Relaxed structures from a DFT study of TaCl2 adsorbed on N-terminated ε-TaN(10-11)

They can include metastable forms and reference structures, such as a clean host or a free molecule. Learned potentials proposed many of the starting structures, and made any amorphous part.

A slab (Cl2N48Ta49), relaxed in rev-vdW-DF2 with the first 56 atoms held:
99
Lattice="10.7408 0 0 0 10.4199 0 0 0 25" pbc="T T F"
N 3.712 1.023 6
N 9.083 3.628 6
N 3.712 6.233 6
N 9.083 8.838 6
Ta 5.541 0 6.553
Ta 0.17 2.605 6.553
Ta 5.541 5.21 6.553
Ta 0.17 7.815 6.553
Ta 2.224 0 6.961
N 7.594 0.559 6.961
Ta 7.594 2.605 6.961
N 2.224 3.164 6.961
Ta 2.224 5.21 6.961
N 7.594 5.769 6.961
Ta 7.594 7.815 6.961
N 2.224 8.374 6.961
Ta 9.648 0 7.369
Ta 4.277 2.605 7.369
Ta 9.648 5.21 7.369
Ta 4.277 7.815 7.369
N 0.735 1.023 7.922
N 6.106 3.628 7.922
N 0.735 6.233 7.922
N 6.106 8.838 7.922
N 5.292 1.023 8.447
N 10.662 3.628 8.447
N 5.292 6.233 8.447
N 10.662 8.838 8.447
Ta 7.12 0 9
Ta 1.75 2.605 9
Ta 7.12 5.21 9
Ta 1.75 7.815 9
Ta 3.803 0 9.408
N 9.174 0.559 9.408
Ta 9.174 2.605 9.408
N 3.803 3.164 9.408
Ta 3.803 5.21 9.408
N 9.174 5.769 9.408
Ta 9.174 7.815 9.408
N 3.803 8.374 9.408
Ta 0.486 0 9.816
Ta 5.857 2.605 9.816
Ta 0.486 5.21 9.816
Ta 5.857 7.815 9.816
N 2.315 1.023 10.369
N 7.685 3.628 10.369
N 2.315 6.233 10.369
N 7.685 8.838 10.369
N 6.872 1.023 10.894
N 1.501 3.628 10.894
N 6.872 6.233 10.894
N 1.501 8.838 10.894
Ta 8.7 0 11.447
Ta 3.33 2.605 11.447
Ta 8.7 5.21 11.447
Ta 3.33 7.815 11.447
Ta 0.027 2.581 11.849
N 0.007 5.758 11.847
N 5.393 8.379 11.836
N 0.012 0.541 11.857
N 5.386 3.166 11.859
Ta 5.394 5.207 11.863
Ta 0.014 7.801 11.852
Ta 5.393 10.411 11.858
Ta 2.068 0.007 12.266
Ta 7.445 2.605 12.267
Ta 2.057 5.201 12.261
Ta 7.444 7.805 12.286
N 3.903 1.024 12.809
N 9.286 3.615 12.788
N 3.879 6.226 12.785
N 9.266 8.824 12.816
N 8.412 0.998 13.336
N 3.051 3.615 13.34
N 3.032 8.827 13.339
N 8.432 6.196 13.356
Ta 4.976 2.638 13.938
Ta 10.354 5.199 13.921
Ta 4.9 7.841 13.87
Ta 10.365 10.409 13.931
Ta 6.86 0.027 14.273
N 1.64 0.589 14.318
Ta 1.505 2.601 14.269
N 7.025 3.197 14.328
Ta 6.907 5.204 14.303
N 1.619 5.758 14.336
Ta 1.496 7.782 14.251
N 6.976 8.406 14.346
Ta 3.732 0.044 14.609
Ta 9.103 2.633 14.597
Ta 3.695 5.26 14.589
Ta 9.076 7.781 14.699
N 0.06 8.782 15.116
N 5.384 1.019 15.151
N 0.009 3.567 15.162
N 5.35 6.233 15.289
Ta 6.345 7.633 16.217
Cl 8.558 8.313 17.091
Cl 5.395 7.651 18.34

A slab (Cl2N48Ta49), relaxed in rev-vdW-DF2 with the first 56 atoms held:
99
Lattice="10.7408 0 0 0 10.4199 0 0 0 25" pbc="T T F"
N 3.712 1.023 6
N 9.083 3.628 6
N 3.712 6.233 6
N 9.083 8.838 6
Ta 5.541 0 6.553
Ta 0.17 2.605 6.553
Ta 5.541 5.21 6.553
Ta 0.17 7.815 6.553
Ta 2.224 0 6.961
N 7.594 0.559 6.961
Ta 7.594 2.605 6.961
N 2.224 3.164 6.961
Ta 2.224 5.21 6.961
N 7.594 5.769 6.961
Ta 7.594 7.815 6.961
N 2.224 8.374 6.961
Ta 9.648 0 7.369
Ta 4.277 2.605 7.369
Ta 9.648 5.21 7.369
Ta 4.277 7.815 7.369
N 0.735 1.023 7.922
N 6.106 3.628 7.922
N 0.735 6.233 7.922
N 6.106 8.838 7.922
N 5.292 1.023 8.447
N 10.662 3.628 8.447
N 5.292 6.233 8.447
N 10.662 8.838 8.447
Ta 7.12 0 9
Ta 1.75 2.605 9
Ta 7.12 5.21 9
Ta 1.75 7.815 9
Ta 3.803 0 9.408
N 9.174 0.559 9.408
Ta 9.174 2.605 9.408
N 3.803 3.164 9.408
Ta 3.803 5.21 9.408
N 9.174 5.769 9.408
Ta 9.174 7.815 9.408
N 3.803 8.374 9.408
Ta 0.486 0 9.816
Ta 5.857 2.605 9.816
Ta 0.486 5.21 9.816
Ta 5.857 7.815 9.816
N 2.315 1.023 10.369
N 7.685 3.628 10.369
N 2.315 6.233 10.369
N 7.685 8.838 10.369
N 6.872 1.023 10.894
N 1.501 3.628 10.894
N 6.872 6.233 10.894
N 1.501 8.838 10.894
Ta 8.7 0 11.447
Ta 3.33 2.605 11.447
Ta 8.7 5.21 11.447
Ta 3.33 7.815 11.447
N 0.007 0.549 11.847
N 5.393 3.169 11.836
Ta 0.026 7.791 11.849
Ta 0.014 2.591 11.852
Ta 5.393 5.201 11.858
N 0.012 5.751 11.857
N 5.386 8.376 11.859
Ta 5.394 10.417 11.864
Ta 7.444 2.595 12.286
Ta 2.068 5.217 12.266
Ta 7.445 7.815 12.267
Ta 2.057 10.411 12.261
N 3.879 1.016 12.785
N 9.266 3.614 12.816
N 3.903 6.234 12.809
N 9.286 8.826 12.788
N 3.032 3.617 13.339
N 8.412 6.208 13.336
N 3.05 8.825 13.34
N 8.432 0.986 13.356
Ta 4.9 2.631 13.87
Ta 10.365 5.199 13.931
Ta 4.976 7.848 13.938
Ta 10.354 10.41 13.921
N 1.619 0.548 14.336
Ta 1.496 2.572 14.251
N 6.976 3.196 14.345
Ta 6.86 5.237 14.273
N 1.64 5.799 14.318
Ta 1.504 7.811 14.269
N 7.025 8.407 14.328
Ta 6.907 10.414 14.303
Ta 3.695 0.05 14.589
Ta 3.731 5.254 14.609
Ta 9.103 7.843 14.597
Ta 9.076 2.572 14.699
N 0.06 3.573 15.116
N 5.384 6.229 15.151
N 0.009 8.778 15.162
N 5.35 1.023 15.289
Ta 6.344 2.423 16.217
Cl 8.555 3.115 17.089
Cl 5.401 2.421 18.343

A slab (Cl2N48Ta49), relaxed in rev-vdW-DF2 with the first 56 atoms held:
99
Lattice="10.7408 0 0 0 10.4199 0 0 0 25" pbc="T T F"
N 3.712 1.023 6
N 9.083 3.628 6
N 3.712 6.233 6
N 9.083 8.838 6
Ta 5.541 0 6.553
Ta 0.17 2.605 6.553
Ta 5.541 5.21 6.553
Ta 0.17 7.815 6.553
Ta 2.224 0 6.961
N 7.594 0.559 6.961
Ta 7.594 2.605 6.961
N 2.224 3.164 6.961
Ta 2.224 5.21 6.961
N 7.594 5.769 6.961
Ta 7.594 7.815 6.961
N 2.224 8.374 6.961
Ta 9.648 0 7.369
Ta 4.277 2.605 7.369
Ta 9.648 5.21 7.369
Ta 4.277 7.815 7.369
N 0.735 1.023 7.922
N 6.106 3.628 7.922
N 0.735 6.233 7.922
N 6.106 8.838 7.922
N 5.292 1.023 8.447
N 10.662 3.628 8.447
N 5.292 6.233 8.447
N 10.662 8.838 8.447
Ta 7.12 0 9
Ta 1.75 2.605 9
Ta 7.12 5.21 9
Ta 1.75 7.815 9
Ta 3.803 0 9.408
N 9.174 0.559 9.408
Ta 9.174 2.605 9.408
N 3.803 3.164 9.408
Ta 3.803 5.21 9.408
N 9.174 5.769 9.408
Ta 9.174 7.815 9.408
N 3.803 8.374 9.408
Ta 0.486 0 9.816
Ta 5.857 2.605 9.816
Ta 0.486 5.21 9.816
Ta 5.857 7.815 9.816
N 2.315 1.023 10.369
N 7.685 3.628 10.369
N 2.315 6.233 10.369
N 7.685 8.838 10.369
N 6.872 1.023 10.894
N 1.501 3.628 10.894
N 6.872 6.233 10.894
N 1.501 8.838 10.894
Ta 8.7 0 11.447
Ta 3.33 2.605 11.447
Ta 8.7 5.21 11.447
Ta 3.33 7.815 11.447
Ta 0.03 2.578 11.848
N 0.017 0.54 11.863
N 5.386 3.16 11.852
Ta 5.399 5.197 11.854
N 0.015 5.763 11.851
Ta 0.008 7.807 11.861
N 5.376 8.37 11.856
Ta 5.389 10.412 11.854
Ta 2.067 -0.001 12.267
Ta 7.446 2.605 12.263
Ta 2.069 5.209 12.263
Ta 7.421 7.815 12.285
N 3.897 1.028 12.785
N 9.292 3.611 12.784
N 3.909 6.231 12.794
N 9.245 8.84 12.807
N 8.422 1.006 13.323
N 3.05 3.616 13.326
N 8.442 6.194 13.326
N 3.027 8.817 13.402
Ta 4.968 2.627 13.929
Ta 10.369 5.178 13.923
Ta 4.91 7.818 13.894
Ta 10.343 10.394 13.934
Ta 6.873 0.064 14.271
N 1.605 0.584 14.323
Ta 1.524 2.597 14.268
N 7.035 3.159 14.336
Ta 6.941 5.175 14.305
N 1.645 5.771 14.33
Ta 1.458 7.775 14.265
N 6.926 8.434 14.382
Ta 3.67 0.118 14.63
Ta 9.101 2.634 14.597
Ta 3.756 5.225 14.584
Ta 9.061 7.751 14.665
N 5.394 1.019 15.149
N 0.021 3.563 15.159
N 10.731 8.753 15.162
N 5.393 6.204 15.304
Ta 6.744 7.393 16.213
Cl 4.323 8.772 16.33
Cl 7.34 7.166 18.424

A slab (Cl2N48Ta49), relaxed in rev-vdW-DF2 with the first 56 atoms held:
99
Lattice="10.7408 0 0 0 10.4199 0 0 0 25" pbc="T T F"
N 3.712 1.023 6
N 9.083 3.628 6
N 3.712 6.233 6
N 9.083 8.838 6
Ta 5.541 0 6.553
Ta 0.17 2.605 6.553
Ta 5.541 5.21 6.553
Ta 0.17 7.815 6.553
Ta 2.224 0 6.961
N 7.594 0.559 6.961
Ta 7.594 2.605 6.961
N 2.224 3.164 6.961
Ta 2.224 5.21 6.961
N 7.594 5.769 6.961
Ta 7.594 7.815 6.961
N 2.224 8.374 6.961
Ta 9.648 0 7.369
Ta 4.277 2.605 7.369
Ta 9.648 5.21 7.369
Ta 4.277 7.815 7.369
N 0.735 1.023 7.922
N 6.106 3.628 7.922
N 0.735 6.233 7.922
N 6.106 8.838 7.922
N 5.292 1.023 8.447
N 10.662 3.628 8.447
N 5.292 6.233 8.447
N 10.662 8.838 8.447
Ta 7.12 0 9
Ta 1.75 2.605 9
Ta 7.12 5.21 9
Ta 1.75 7.815 9
Ta 3.803 0 9.408
N 9.174 0.559 9.408
Ta 9.174 2.605 9.408
N 3.803 3.164 9.408
Ta 3.803 5.21 9.408
N 9.174 5.769 9.408
Ta 9.174 7.815 9.408
N 3.803 8.374 9.408
Ta 0.486 0 9.816
Ta 5.857 2.605 9.816
Ta 0.486 5.21 9.816
Ta 5.857 7.815 9.816
N 2.315 1.023 10.369
N 7.685 3.628 10.369
N 2.315 6.233 10.369
N 7.685 8.838 10.369
N 6.872 1.023 10.894
N 1.501 3.628 10.894
N 6.872 6.233 10.894
N 1.501 8.838 10.894
Ta 8.7 0 11.447
Ta 3.33 2.605 11.447
Ta 8.7 5.21 11.447
Ta 3.33 7.815 11.447
N 5.391 3.177 11.84
Ta 0.028 7.787 11.848
N 0.014 0.553 11.851
Ta 0.013 2.595 11.857
Ta 5.387 5.211 11.854
N 0.008 5.751 11.859
N 5.386 8.374 11.855
Ta 5.396 10.417 11.86
Ta 7.443 2.6 12.268
Ta 2.059 5.209 12.266
Ta 7.443 7.808 12.268
Ta 2.069 10.417 12.269
N 3.9 1.032 12.789
N 9.263 3.624 12.797
N 3.89 6.234 12.805
N 9.287 8.819 12.787
N 8.44 0.969 13.329
N 3.031 3.617 13.339
N 8.396 6.193 13.35
N 3.054 8.828 13.352
Ta 4.917 2.675 13.884
Ta 10.35 5.184 13.936
Ta 4.982 7.851 13.931
Ta 10.37 10.399 13.92
N 1.649 0.581 14.33
Ta 1.485 2.588 14.28
N 6.99 3.187 14.277
N 1.617 5.786 14.318
Ta 1.506 7.799 14.264
N 7.032 8.4 14.328
Ta 6.905 10.412 14.282
Ta 6.864 5.249 14.359
Ta 3.759 0.08 14.586
Ta 3.711 5.256 14.606
Ta 9.104 7.835 14.592
Ta 9.072 2.527 14.66
N 10.724 3.541 15.167
N 5.321 6.259 15.157
N 0.018 8.778 15.151
N 5.401 1.092 15.291
Ta 6.65 2.4 16.212
Cl 7.215 4.67 16.952
Cl 6.941 1.285 18.222

A slab (Cl2N48Ta49), relaxed in rev-vdW-DF2 with the first 56 atoms held:
99
Lattice="10.7408 0 0 0 10.4199 0 0 0 25" pbc="T T F"
N 3.712 1.023 6
N 9.083 3.628 6
N 3.712 6.233 6
N 9.083 8.838 6
Ta 5.541 0 6.553
Ta 0.17 2.605 6.553
Ta 5.541 5.21 6.553
Ta 0.17 7.815 6.553
Ta 2.224 0 6.961
N 7.594 0.559 6.961
Ta 7.594 2.605 6.961
N 2.224 3.164 6.961
Ta 2.224 5.21 6.961
N 7.594 5.769 6.961
Ta 7.594 7.815 6.961
N 2.224 8.374 6.961
Ta 9.648 0 7.369
Ta 4.277 2.605 7.369
Ta 9.648 5.21 7.369
Ta 4.277 7.815 7.369
N 0.735 1.023 7.922
N 6.106 3.628 7.922
N 0.735 6.233 7.922
N 6.106 8.838 7.922
N 5.292 1.023 8.447
N 10.662 3.628 8.447
N 5.292 6.233 8.447
N 10.662 8.838 8.447
Ta 7.12 0 9
Ta 1.75 2.605 9
Ta 7.12 5.21 9
Ta 1.75 7.815 9
Ta 3.803 0 9.408
N 9.174 0.559 9.408
Ta 9.174 2.605 9.408
N 3.803 3.164 9.408
Ta 3.803 5.21 9.408
N 9.174 5.769 9.408
Ta 9.174 7.815 9.408
N 3.803 8.374 9.408
Ta 0.486 0 9.816
Ta 5.857 2.605 9.816
Ta 0.486 5.21 9.816
Ta 5.857 7.815 9.816
N 2.315 1.023 10.369
N 7.685 3.628 10.369
N 2.315 6.233 10.369
N 7.685 8.838 10.369
N 6.872 1.023 10.894
N 1.501 3.628 10.894
N 6.872 6.233 10.894
N 1.501 8.838 10.894
Ta 8.7 0 11.447
Ta 3.33 2.605 11.447
Ta 8.7 5.21 11.447
Ta 3.33 7.815 11.447
Ta 0.012 2.598 11.838
N 5.392 3.174 11.807
N 0.008 0.56 11.855
Ta 5.384 5.206 11.856
N 0.016 5.763 11.858
Ta 0.02 7.803 11.855
N 5.383 8.374 11.865
Ta 5.386 10.419 11.868
Ta 7.449 2.59 12.263
Ta 2.082 5.224 12.278
Ta 7.437 7.821 12.267
Ta 2.065 10.41 12.254
N 3.888 1.027 12.795
N 9.29 3.623 12.796
N 3.899 6.231 12.824
N 9.267 8.835 12.79
N 3.05 3.614 13.304
N 8.413 6.212 13.342
N 8.379 0.968 13.359
N 3.045 8.803 13.363
Ta 10.324 0.023 13.917
Ta 4.987 2.635 13.857
Ta 10.376 5.205 13.946
Ta 5.003 7.812 13.938
Ta 6.771 0.064 14.331
N 1.588 0.55 14.261
N 7.021 3.174 14.299
Ta 6.873 5.187 14.252
N 1.634 5.809 14.324
Ta 1.474 7.815 14.269
N 7.002 8.468 14.317
Ta 1.63 2.565 14.413
Ta 3.629 0.035 14.633
Ta 9.137 2.629 14.606
Ta 9.082 7.854 14.593
Ta 3.708 5.132 14.689
N 5.407 6.174 15.124
N 0.033 3.565 15.172
N 10.717 8.797 15.158
N 5.289 1.141 15.35
Ta 3.825 2.399 16.326
Cl 3.033 0.211 17.108
Cl 3.628 4.617 17.226
